Relaxed structures: R-3m RbPrSe2(0001) on I-42d CuBS2(103)

8 cells of RbPrSe2(0001) on 3 of CuBS2(103), with [5-1-40] along [3-3-1]; the film is strained by −0.4% and −1.6% in the plane and +0.9% along its normal. The learned potential PET-MAD placed the film on the substrate, for up to three pairs of terminations. DFT then relaxed up to 6 Å on each side of the interface, with the rest of the substrate held and the rest of the film rigid, and the same atoms of each slab alone.

The interface (42 B, 42 Cu, 24 Pr, 24 Rb, 84 S and 48 Se atoms), relaxed in r2SCAN+rVV10:
264
Lattice="-7.4615 -8.7166 0 7.4615 -8.7166 0 0 0 56" pbc="T T F"
S -0.737 -15.141 6.515
S -3.224 -6.425 6.515
S 1.751 -6.425 6.515
Cu -2.365 -13.799 6.758
Cu 2.61 -13.799 6.758
Cu 0.122 -5.083 6.758
S -3.823 -10.087 6.897
S 1.152 -10.087 6.897
S 6.126 -10.087 6.897
Cu -4.576 -8.035 7.272
Cu 0.398 -8.035 7.272
Cu 5.373 -8.035 7.272
S 0.986 -13.021 7.894
S -1.501 -4.304 7.894
S 3.473 -4.304 7.894
B -4.598 -11.277 7.954
B 0.377 -11.277 7.954
B -2.111 -2.56 7.954
B -0.042 -14.72 8.221
B -2.529 -6.004 8.221
B 2.445 -6.004 8.221
Cu -2.608 -9.329 8.713
Cu 2.366 -9.329 8.713
S -6.229 -7.434 8.682
S -1.255 -7.434 8.682
S 3.719 -7.434 8.682
Cu -0.121 -0.612 8.713
S -0.96 -10.918 9.222
S 4.014 -10.918 9.222
S 1.527 -2.201 9.222
Cu -2.474 -12.577 9.514
Cu 2.5 -12.577 9.514
Cu 0.013 -3.861 9.514
S -1.236 -14.459 9.74
S -3.723 -5.742 9.74
S 1.251 -5.742 9.74
B -4.991 -7.168 10.166
B -0.017 -7.168 10.166
B 4.957 -7.168 10.166
S -3.981 -8.805 10.487
S 0.994 -8.805 10.487
S 5.968 -8.805 10.487
B -4.977 -10.432 10.847
B -0.003 -10.432 10.847
B 4.972 -10.432 10.847
S -3.726 -11.868 11.278
S 1.248 -11.868 11.278
S -1.239 -3.151 11.278
Cu 0.002 -13.741 11.473
Cu -2.485 -5.024 11.473
Cu 2.489 -5.024 11.473
S 1.506 -15.386 11.787
S -0.981 -6.669 11.787
S 3.994 -6.669 11.787
Cu 0 -17.032 12.108
Cu -2.487 -8.316 12.108
Cu 2.487 -8.316 12.108
S -1.244 -10.188 12.294
S 3.731 -10.188 12.294
S 1.244 -1.471 12.294
B -2.487 -11.61 12.751
B 2.487 -11.61 12.751
B 0 -2.893 12.751
S -1.507 -13.256 13.073
S 3.468 -13.256 13.073
S 0.981 -4.54 13.073
B -4.974 -6.187 13.394
B 0 -6.187 13.394
B 4.974 -6.187 13.394
S -3.731 -7.609 13.851
S 1.244 -7.609 13.851
S 6.218 -7.609 13.851
Cu -4.974 -9.48 14.037
Cu 0 -9.48 14.037
Cu 4.974 -9.48 14.037
S -3.468 -11.127 14.358
S 1.506 -11.127 14.358
S -0.981 -2.411 14.358
Cu 0 -12.774 14.68
Cu -2.487 -4.058 14.68
Cu 2.487 -4.058 14.68
S 1.244 -14.646 14.865
S -1.244 -5.93 14.865
S 3.731 -5.93 14.865
B 0 -16.068 15.323
B -2.487 -7.351 15.323
B 2.487 -7.351 15.323
S -6.481 -8.998 15.644
S -1.507 -8.998 15.644
S 3.468 -8.998 15.644
B -2.487 -10.645 15.966
B 2.487 -10.645 15.966
B 0 -1.929 15.966
S -1.244 -12.067 16.423
S 3.731 -12.067 16.423
S 1.244 -3.35 16.423
Cu -2.487 -13.939 16.608
Cu 2.487 -13.939 16.608
Cu 0 -5.222 16.608
S -0.981 -15.586 16.93
S -3.468 -6.869 16.93
S 1.507 -6.869 16.93
Cu -4.974 -8.516 17.251
Cu 0 -8.516 17.251
Cu 4.974 -8.516 17.251
S -3.731 -10.388 17.437
S 1.244 -10.388 17.437
S -1.244 -1.672 17.437
B 0 -11.81 17.894
B -2.487 -3.093 17.894
B 2.487 -3.093 17.894
S 0.981 -13.457 18.216
S -1.507 -4.74 18.216
S 3.468 -4.74 18.216
B -0.004 -15.105 18.546
B -2.491 -6.388 18.543
B 2.486 -6.389 18.544
S -6.237 -7.827 18.968
S -1.261 -7.831 18.961
S 3.717 -7.829 18.971
Cu -2.507 -9.69 19.181
Cu 2.47 -9.688 19.182
Cu -0.03 -0.964 19.187
S -0.982 -11.316 19.496
S 3.984 -11.318 19.502
S 1.49 -2.596 19.49
Cu -2.495 -12.963 19.887
Cu 2.47 -12.969 19.885
Cu -0.003 -4.253 19.878
S -1.261 -14.866 20.022
S -3.748 -6.15 20.016
S 1.229 -6.151 20.015
B -5.015 -7.583 20.438
B -0.039 -7.585 20.424
B 4.935 -7.586 20.442
S -3.984 -9.2 20.797
S 1.009 -9.193 20.81
S 5.972 -9.2 20.82
B -5.002 -10.79 21.096
B -0.002 -10.784 21.093
B 4.96 -10.794 21.107
S -3.86 -12.337 21.548
S 1.14 -12.34 21.578
S -1.346 -3.618 21.555
Cu -0.119 -14.223 21.881
Cu -2.59 -5.484 21.859
Cu 2.381 -5.528 21.877
S -0.965 -7.087 22.027
S -5.931 -7.099 22.053
S 4.039 -7.09 22.07
B -2.283 -12.188 22.453
B 2.715 -12.224 22.498
S -1.278 -10.639 22.549
Cu -2.559 -8.742 22.54
B 0.231 -3.5 22.48
S 3.716 -10.665 22.607
Cu 2.424 -8.755 22.593
S 1.233 -1.954 22.6
Cu -0.047 -0.068 22.576
B 0.439 -6.688 23.229
B 5.478 -6.617 23.221
B -4.537 -6.694 23.27
S -1.585 -13.523 23.524
S -4.059 -4.888 23.538
S 0.899 -4.888 23.53
S -3.739 -7.888 24.276
S 1.152 -7.91 24.286
S 6.333 -7.734 24.272
Rb -1.485 -10.469 26.023
Rb 5.827 -10.42 26.044
Rb 3.465 -6.124 25.983
Rb -1.544 -6.094 26.092
Se 0.933 -14.804 28.194
Se -2.812 -12.652 28.203
Se 0.947 -10.424 28.215
Se -2.771 -8.284 28.209
Se 4.64 -8.248 28.245
Se 0.965 -6.085 28.25
Se -2.792 -3.906 28.207
Se 0.914 -1.756 28.192
Pr -0.276 -16.968 29.777
Pr -0.277 -12.646 29.779
Pr -4.053 -10.452 29.787
Pr 3.414 -10.45 29.827
Pr -4.069 -6.099 29.793
Pr -0.295 -3.896 29.85
Pr -0.289 -8.281 29.854
Pr 3.437 -6.084 29.935
Se -1.511 -14.805 31.502
Se 2.198 -12.633 31.484
Se -1.551 -10.467 31.476
Se 5.921 -10.432 31.487
Se -5.262 -8.279 31.475
Se 2.196 -8.279 31.526
Se -1.554 -6.09 31.488
Se 2.194 -3.89 31.516
Rb 0.964 -14.807 33.831
Rb -2.767 -12.628 33.831
Rb 0.964 -10.448 33.831
Rb -2.767 -8.269 33.831
Rb 4.695 -8.269 33.831
Rb 0.964 -6.09 33.831
Rb -2.767 -3.911 33.831
Rb 0.964 -1.732 33.831
Se -0.284 -16.987 36.182
Se -0.284 -12.629 36.182
Se 3.447 -10.45 36.182
Se -4.015 -10.45 36.182
Se -0.284 -8.271 36.182
Se -4.015 -6.092 36.182
Se 3.447 -6.092 36.182
Se -0.284 -3.913 36.182
Pr -1.524 -14.807 37.827
Pr 2.207 -12.628 37.827
Pr -1.524 -10.449 37.827
Pr 5.938 -10.449 37.827
Pr -5.255 -8.27 37.827
Pr 2.207 -8.27 37.827
Pr -1.524 -6.09 37.827
Pr 2.207 -3.911 37.827
Se 0.968 -14.806 39.475
Se -2.763 -12.627 39.475
Se 0.968 -10.448 39.475
Se -2.763 -8.269 39.475
Se 4.699 -8.269 39.475
Se 0.968 -6.09 39.475
Se -2.763 -3.91 39.475
Se 0.968 -1.731 39.475
Rb -0.28 -16.986 41.825
Rb -0.28 -12.628 41.825
Rb -4.01 -10.448 41.825
Rb 3.451 -10.448 41.825
Rb -0.28 -8.269 41.825
Rb -4.01 -6.09 41.825
Rb 3.451 -6.09 41.825
Rb -0.28 -3.911 41.825
Se -1.528 -14.808 44.176
Se 2.203 -12.629 44.176
Se -1.528 -10.45 44.176
Se 5.934 -10.45 44.176
Se -5.259 -8.271 44.176
Se 2.203 -8.271 44.176
Se -1.528 -6.092 44.176
Se 2.203 -3.913 44.176
Pr 0.984 -14.808 45.847
Pr -2.784 -12.628 45.827
Pr 0.984 -10.45 45.847
Pr -2.784 -8.269 45.827
Pr 4.677 -8.269 45.827
Pr 0.984 -6.091 45.847
Pr -2.785 -3.911 45.827
Pr 0.984 -1.733 45.847
Se -0.268 -16.983 47.505
Se -0.268 -12.625 47.505
Se -4.005 -10.447 47.477
Se 3.456 -10.447 47.477
Se -0.268 -8.267 47.505
Se -4.005 -6.088 47.477
Se 3.456 -6.088 47.477
Se -0.268 -3.909 47.505
Rb -1.531 -14.805 49.546
Rb -1.531 -10.447 49.546
Rb 5.931 -10.447 49.546
Rb -1.531 -6.089 49.546

The strained slab of R-3m RbPrSe2(0001) alone (24 Pr, 24 Rb and 48 Se atoms), relaxed in r2SCAN+rVV10:
96
Lattice="-7.4615 -8.7166 0 7.4615 -8.7166 0 0 0 38.4" pbc="T T F"
Rb -1.575 -14.803 7.551
Rb -1.575 -10.445 7.551
Rb 5.887 -10.445 7.551
Rb -1.575 -6.087 7.551
Se -2.83 -12.623 9.544
Se -2.83 -8.265 9.544
Se 4.631 -8.265 9.544
Se -2.83 -3.907 9.544
Se 0.901 -14.802 9.573
Se 0.901 -10.444 9.573
Se 0.901 -6.086 9.573
Se 0.901 -1.727 9.573
Pr -0.315 -16.982 11.219
Pr -0.315 -12.623 11.219
Pr -4.088 -10.444 11.188
Pr 3.373 -10.444 11.188
Pr -0.314 -8.265 11.219
Pr -4.088 -6.086 11.188
Pr 3.373 -6.086 11.188
Pr -0.315 -3.907 11.219
Se -1.589 -14.802 12.845
Se 2.177 -12.623 12.843
Se -1.589 -10.444 12.845
Se 5.873 -10.444 12.845
Se -5.285 -8.265 12.843
Se 2.177 -8.265 12.843
Se -1.589 -6.086 12.845
Se 2.177 -3.907 12.843
Rb 0.925 -14.803 15.194
Rb -2.806 -12.623 15.194
Rb 0.925 -10.444 15.194
Rb -2.806 -8.265 15.194
Rb 4.656 -8.265 15.194
Rb 0.925 -6.086 15.194
Rb -2.806 -3.907 15.194
Rb 0.925 -1.728 15.194
Se -0.323 -16.983 17.545
Se -0.323 -12.625 17.545
Se -4.054 -10.446 17.545
Se 3.408 -10.446 17.545
Se -0.323 -8.267 17.545
Se -4.054 -6.088 17.545
Se 3.408 -6.088 17.545
Se -0.323 -3.908 17.545
Pr -1.563 -14.803 19.189
Pr 2.168 -12.624 19.189
Pr -1.563 -10.445 19.189
Pr 5.899 -10.445 19.189
Pr -5.293 -8.265 19.189
Pr 2.168 -8.266 19.189
Pr -1.563 -6.086 19.189
Pr 2.168 -3.907 19.189
Se 0.929 -14.802 20.837
Se -2.802 -12.623 20.837
Se 0.929 -10.444 20.837
Se -2.802 -8.264 20.837
Se 4.66 -8.264 20.837
Se 0.929 -6.085 20.837
Se -2.802 -3.906 20.837
Se 0.929 -1.727 20.837
Rb -0.319 -16.982 23.188
Rb -0.319 -12.623 23.188
Rb -4.049 -10.444 23.188
Rb 3.412 -10.444 23.188
Rb -0.319 -8.265 23.188
Rb -4.049 -6.086 23.188
Rb 3.412 -6.086 23.188
Rb -0.319 -3.907 23.188
Se -1.567 -14.804 25.539
Se 2.164 -12.625 25.539
Se -1.567 -10.446 25.539
Se 5.895 -10.446 25.539
Se -5.298 -8.267 25.539
Se 2.164 -8.267 25.539
Se -1.567 -6.088 25.539
Se 2.164 -3.908 25.539
Pr 0.945 -14.804 27.209
Pr -2.824 -12.623 27.19
Pr 0.945 -10.445 27.209
Pr -2.824 -8.265 27.19
Pr 4.638 -8.265 27.19
Pr 0.945 -6.087 27.209
Pr -2.824 -3.907 27.19
Pr 0.945 -1.729 27.209
Se -4.044 -10.443 28.84
Se 3.417 -10.443 28.84
Se -4.044 -6.084 28.84
Se 3.417 -6.084 28.84
Se -0.307 -16.979 28.868
Se -0.307 -12.621 28.868
Se -0.307 -8.263 28.868
Se -0.307 -3.905 28.868
Rb -1.57 -14.801 30.908
Rb -1.57 -10.443 30.908
Rb 5.892 -10.443 30.908
Rb -1.57 -6.084 30.908

The interface (42 B, 42 Cu, 24 Pr, 24 Rb, 84 S and 48 Se atoms), relaxed in r2SCAN+rVV10:
264
Lattice="-7.4615 -8.7166 0 7.4615 -8.7166 0 0 0 57.6" pbc="T T F"
S 1.217 -14.422 7.108
S -1.27 -5.705 7.108
S 3.705 -5.705 7.108
S -6.511 -8.668 7.912
S -1.537 -8.668 7.912
S 3.437 -8.668 7.912
B 0.415 -15.587 8.119
B -2.072 -6.871 8.119
B 2.902 -6.871 8.119
Cu -2.603 -13.538 8.834
Cu 2.371 -13.538 8.834
S -1.256 -11.617 8.82
S 3.719 -11.617 8.82
Cu -0.116 -4.822 8.834
S 1.231 -2.9 8.82
B -2.251 -10.051 8.939
B 2.723 -10.051 8.939
B 0.236 -1.335 8.939
S -0.954 -15.159 9.353
S -3.441 -6.442 9.353
S 1.534 -6.442 9.353
Cu -5.033 -8.044 9.595
Cu -0.059 -8.044 9.595
Cu 4.916 -8.044 9.595
S -3.83 -9.932 9.83
S 1.145 -9.932 9.83
S 6.119 -9.932 9.83
B -4.988 -11.48 10.303
B -0.013 -11.48 10.303
B 4.961 -11.48 10.303
S 1.003 -13.063 10.602
S -1.484 -4.347 10.602
S 3.49 -4.347 10.602
B -0.03 -14.683 10.966
B -2.517 -5.966 10.966
B 2.457 -5.966 10.966
S -6.231 -7.392 11.398
S -1.257 -7.392 11.398
S 3.717 -7.392 11.398
Cu -2.481 -9.3 11.529
Cu 2.493 -9.3 11.529
Cu 0.006 -0.584 11.529
S -0.981 -10.949 11.911
S 3.993 -10.949 11.911
S 1.506 -2.233 11.911
Cu -2.504 -12.574 12.23
Cu 2.47 -12.574 12.23
Cu -0.017 -3.858 12.23
S -1.254 -14.438 12.43
S -3.741 -5.721 12.43
S 1.234 -5.721 12.43
B -4.974 -7.151 12.866
B 0 -7.151 12.866
B 4.974 -7.151 12.866
S -3.994 -8.798 13.188
S 0.981 -8.798 13.188
S 5.955 -8.798 13.188
B -4.974 -10.445 13.509
B 0 -10.445 13.509
B 4.974 -10.445 13.509
S -3.731 -11.867 13.967
S 1.244 -11.867 13.967
S -1.244 -3.15 13.967
Cu 0 -13.739 14.152
Cu -2.487 -5.022 14.152
Cu 2.487 -5.022 14.152
S 1.506 -15.386 14.473
S -0.981 -6.669 14.473
S 3.994 -6.669 14.473
Cu 0 -17.032 14.795
Cu -2.487 -8.316 14.795
Cu 2.487 -8.316 14.795
S -1.244 -10.188 14.98
S 3.731 -10.188 14.98
S 1.244 -1.471 14.98
B -2.487 -11.61 15.438
B 2.487 -11.61 15.438
B 0 -2.893 15.438
S -1.507 -13.256 15.759
S 3.468 -13.256 15.759
S 0.981 -4.54 15.759
B -4.974 -6.187 16.081
B 0 -6.187 16.081
B 4.974 -6.187 16.081
S -3.731 -7.609 16.538
S 1.244 -7.609 16.538
S 6.218 -7.609 16.538
Cu -4.974 -9.48 16.724
Cu 0 -9.48 16.724
Cu 4.974 -9.48 16.724
S -3.468 -11.127 17.045
S 1.506 -11.127 17.045
S -0.981 -2.411 17.045
Cu 0 -12.774 17.366
Cu -2.487 -4.058 17.366
Cu 2.487 -4.058 17.366
S 1.244 -14.646 17.552
S -1.244 -5.93 17.552
S 3.731 -5.93 17.552
B 0 -16.068 18.009
B -2.487 -7.351 18.009
B 2.487 -7.351 18.009
S -6.481 -8.998 18.331
S -1.507 -8.998 18.331
S 3.468 -8.998 18.331
B -2.487 -10.645 18.652
B 2.487 -10.645 18.652
B 0 -1.929 18.652
S -1.244 -12.067 19.11
S 3.731 -12.067 19.11
S 1.244 -3.35 19.11
Cu -2.487 -13.939 19.295
Cu 2.487 -13.939 19.295
Cu 0 -5.222 19.295
S -0.975 -15.57 19.625
S -3.465 -6.858 19.62
S 1.519 -6.854 19.62
Cu -4.969 -8.509 19.934
Cu 0.021 -8.512 19.915
Cu 4.995 -8.514 19.919
S -3.726 -10.382 20.134
S 1.247 -10.387 20.133
S -1.239 -1.669 20.135
B -0.008 -11.823 20.563
B -2.495 -3.106 20.561
B 2.484 -3.106 20.557
S 1.006 -13.44 20.933
S -1.481 -4.726 20.925
S 3.503 -4.722 20.927
B -0.003 -15.078 21.248
B -2.49 -6.363 21.232
B 2.504 -6.366 21.231
S -1.214 -7.788 21.648
S -6.208 -7.788 21.672
S 3.759 -7.805 21.656
Cu -2.445 -9.675 21.896
Cu 2.522 -9.686 21.884
Cu 0.023 -0.961 21.901
S -0.955 -11.343 22.202
S 4.024 -11.338 22.199
S 1.525 -2.623 22.189
Cu -2.586 -12.952 22.714
Cu 2.354 -12.923 22.733
S -3.725 -6.093 22.728
S 1.274 -6.104 22.713
Cu -0.085 -4.229 22.695
S -1.229 -14.822 22.753
B -5.026 -7.515 23.192
B -0.003 -7.534 23.162
B 4.948 -7.544 23.163
B -4.613 -10.966 23.438
B 5.361 -10.966 23.44
B 0.381 -10.978 23.459
S -4 -9.218 23.479
S 1.016 -9.231 23.493
S 5.991 -9.218 23.53
Cu -2 -5.505 24.067
Cu 0.418 -14.217 24.199
Cu 2.882 -5.498 24.172
Cu -2.288 -8.383 24.408
S -3.822 -12.15 24.514
S -1.305 -3.432 24.521
S 1.15 -12.147 24.564
Cu 0.118 -17.15 24.728
Cu 2.474 -8.341 24.766
S -5.668 -7.116 24.921
S -0.653 -7.109 24.887
S 4.233 -7.146 24.866
Rb 4.805 -9.774 27.092
Rb -3.035 -5.324 27.13
Rb -2.551 -13.792 27.199
Rb -2.952 -9.681 27.183
Se 3.481 -7.455 29.114
Se 3.438 -11.826 29.232
Se -0.326 -9.656 29.199
Se -0.341 -5.285 29.178
Se -0.246 -0.917 29.219
Se -0.213 -13.984 29.286
Se -4.02 -11.81 29.278
Se -4.05 -7.473 29.28
Pr 2.19 -9.619 30.77
Pr -1.503 -7.462 30.839
Pr 5.962 -7.459 30.833
Pr 2.172 -5.305 30.77
Pr -1.496 -3.106 30.841
Pr 2.214 -13.989 30.909
Pr -1.491 -11.812 30.898
Pr -5.274 -9.646 30.896
Se 0.968 -16.177 32.534
Se -2.791 -14.014 32.479
Se 1.005 -11.778 32.516
Se -2.754 -9.633 32.529
Se 4.685 -9.631 32.469
Se 0.995 -7.464 32.472
Se -2.733 -5.277 32.521
Se 0.981 -3.138 32.5
Rb -0.253 -13.997 34.84
Rb -3.983 -11.818 34.84
Rb 3.478 -11.818 34.84
Rb -0.253 -9.639 34.84
Rb -3.983 -7.459 34.84
Rb 3.478 -7.459 34.84
Rb -0.252 -5.28 34.84
Rb -0.253 -0.922 34.84
Se 2.23 -13.998 37.192
Se -1.501 -11.819 37.192
Se -5.231 -9.64 37.192
Se 2.23 -9.64 37.192
Se -1.501 -7.461 37.192
Se 5.961 -7.461 37.192
Se 2.23 -5.282 37.192
Se -1.501 -3.103 37.192
Pr 0.99 -16.176 38.836
Pr -2.74 -13.997 38.836
Pr 0.99 -11.818 38.836
Pr -2.74 -9.639 38.836
Pr 4.721 -9.639 38.836
Pr 0.991 -7.46 38.836
Pr -2.74 -5.281 38.836
Pr 0.991 -3.102 38.836
Se -0.248 -13.996 40.484
Se -3.979 -11.817 40.484
Se 3.482 -11.817 40.484
Se -0.248 -9.638 40.484
Se -3.979 -7.459 40.484
Se 3.482 -7.459 40.484
Se -0.248 -5.28 40.484
Se -0.248 -0.921 40.484
Rb 2.235 -13.997 42.835
Rb -1.496 -11.818 42.835
Rb -5.227 -9.639 42.835
Rb 2.235 -9.639 42.835
Rb -1.496 -7.459 42.835
Rb 5.965 -7.459 42.835
Rb 2.235 -5.28 42.835
Rb -1.496 -3.101 42.835
Se 0.987 -16.178 45.186
Se -2.744 -13.998 45.186
Se 0.986 -11.819 45.186
Se -2.744 -9.64 45.186
Se 4.717 -9.64 45.186
Se 0.987 -7.461 45.186
Se -2.744 -5.282 45.186
Se 0.987 -3.103 45.186
Pr -4.001 -11.818 46.837
Pr 3.461 -11.818 46.837
Pr -4.001 -7.459 46.837
Pr 3.461 -7.459 46.837
Pr -0.233 -13.998 46.856
Pr -0.233 -9.64 46.856
Pr -0.233 -5.281 46.856
Pr -0.233 -0.923 46.856
Se 2.24 -13.995 48.487
Se -1.484 -11.815 48.515
Se -5.222 -9.637 48.487
Se 2.24 -9.637 48.487
Se -1.485 -7.457 48.515
Se 5.977 -7.457 48.515
Se 2.24 -5.279 48.487
Se -1.485 -3.099 48.515
Rb -2.747 -13.995 50.555
Rb -2.747 -9.637 50.555
Rb 4.714 -9.637 50.555
Rb -2.747 -5.279 50.555
